Relaxed surfaces of Mg5Pt4Pd2Hg (P4/mmm)

Miller indices refer to the conventional cell with roughly a = 3.0 Å, c = 21.0 Å. A slab's termination, or an adsorbate's site, needn't be the most stable one. Unless it was free, the lattice is the bulk crystal's, which may come from another functional.

A (001) slab (2 Hg, 10 Mg, 4 Pd and 8 Pt atoms), relaxed in RPBE:
24
Lattice="4.3128 0 0 0 4.3128 0 0 0 35.9581" pbc="T T F"
Hg 0 0 7.249
Pd 2.156 0 9.197
Pd 0 2.156 9.197
Mg 0 0 10.913
Mg 2.156 2.156 10.898
Pt 2.156 0 12.657
Pt 0 2.156 12.657
Mg 0 0 14.433
Mg 2.156 2.156 14.434
Pt 2.156 0 16.21
Pt 0 2.156 16.21
Mg 0 0 17.979
Mg 2.156 2.156 17.979
Pt 2.156 0 19.748
Pt 0 2.156 19.748
Mg 0 0 21.524
Mg 2.156 2.156 21.525
Pt 2.156 0 23.301
Pt 0 2.156 23.301
Mg 2.156 2.156 25.045
Mg 0 0 25.06
Pd 2.156 0 26.761
Pd 0 2.156 26.761
Hg 2.156 2.156 28.709

A (001) slab with H added as an adsorbate (1 H, 4 Hg, 20 Mg, 8 Pd and 16 Pt atoms), relaxed in RPBE with the first 42 atoms held:
49
Lattice="4.3128 4.3128 0 -4.3128 4.3128 0 0 0 35.9581" pbc="T T F"
Hg 0 0 5.999
Hg 0 4.313 5.999
Pd 0 2.156 7.947
Pd -2.156 4.313 7.947
Pd 2.156 4.313 7.947
Pd 0 6.469 7.947
Mg -2.156 2.156 9.648
Mg 2.156 2.156 9.648
Mg 0 0 9.663
Mg 0 4.313 9.663
Pt 0 2.156 11.407
Pt -2.156 4.313 11.407
Pt 2.156 4.313 11.407
Pt 0 6.469 11.407
Mg 0 0 13.183
Mg -2.156 2.156 13.184
Mg 2.156 2.156 13.184
Mg 0 4.313 13.183
Pt 0 2.156 14.96
Pt -2.156 4.313 14.96
Pt 2.156 4.313 14.96
Pt 0 6.469 14.96
Mg 0 0 16.729
Mg -2.156 2.156 16.729
Mg 2.156 2.156 16.729
Mg 0 4.313 16.729
Pt 0 2.156 18.498
Pt -2.156 4.313 18.498
Pt 2.156 4.313 18.498
Pt 0 6.469 18.498
Mg 0 0 20.274
Mg -2.156 2.156 20.275
Mg 2.156 2.156 20.275
Mg 0 4.313 20.274
Pt 0 2.156 22.051
Pt -2.156 4.313 22.051
Pt 2.156 4.313 22.051
Pt 0 6.469 22.051
Mg 0 0 23.81
Mg -2.156 2.156 23.795
Mg 2.156 2.156 23.795
Mg 0 4.313 23.81
Pd 2.149 4.318 25.533
Pd 0.006 6.462 25.533
Pd -0.009 2.132 25.593
Pd -2.181 4.304 25.593
H 0.381 0.381 25.859
Hg 2.241 2.241 27.56
Hg 2.14 6.453 27.552

A (001) slab with H added as an adsorbate (1 H, 4 Hg, 20 Mg, 8 Pd and 16 Pt atoms), relaxed in RPBE with the first 42 atoms held:
49
Lattice="4.3128 4.3128 0 -4.3128 4.3128 0 0 0 35.9581" pbc="T T F"
Hg 0 0 5.999
Hg 0 4.313 5.999
Pd 0 2.156 7.947
Pd -2.156 4.313 7.947
Pd 2.156 4.313 7.947
Pd 0 6.469 7.947
Mg -2.156 2.156 9.648
Mg 2.156 2.156 9.648
Mg 0 0 9.663
Mg 0 4.313 9.663
Pt 0 2.156 11.407
Pt -2.156 4.313 11.407
Pt 2.156 4.313 11.407
Pt 0 6.469 11.407
Mg 0 0 13.183
Mg -2.156 2.156 13.184
Mg 2.156 2.156 13.184
Mg 0 4.313 13.183
Pt 0 2.156 14.96
Pt -2.156 4.313 14.96
Pt 2.156 4.313 14.96
Pt 0 6.469 14.96
Mg 0 0 16.729
Mg -2.156 2.156 16.729
Mg 2.156 2.156 16.729
Mg 0 4.313 16.729
Pt 0 2.156 18.498
Pt -2.156 4.313 18.498
Pt 2.156 4.313 18.498
Pt 0 6.469 18.498
Mg 0 0 20.274
Mg -2.156 2.156 20.275
Mg 2.156 2.156 20.275
Mg 0 4.313 20.274
Pt 0 2.156 22.051
Pt -2.156 4.313 22.051
Pt 2.156 4.313 22.051
Pt 0 6.469 22.051
Mg 0 0 23.81
Mg -2.156 2.156 23.795
Mg 2.156 2.156 23.795
Mg 0 4.313 23.81
Pd 0 6.436 25.543
Pd 0 2.151 25.609
Pd -2.253 4.32 25.584
Pd 2.253 4.32 25.584
H 0 0.337 25.862
Hg -2.112 6.497 27.561
Hg 2.112 6.497 27.561
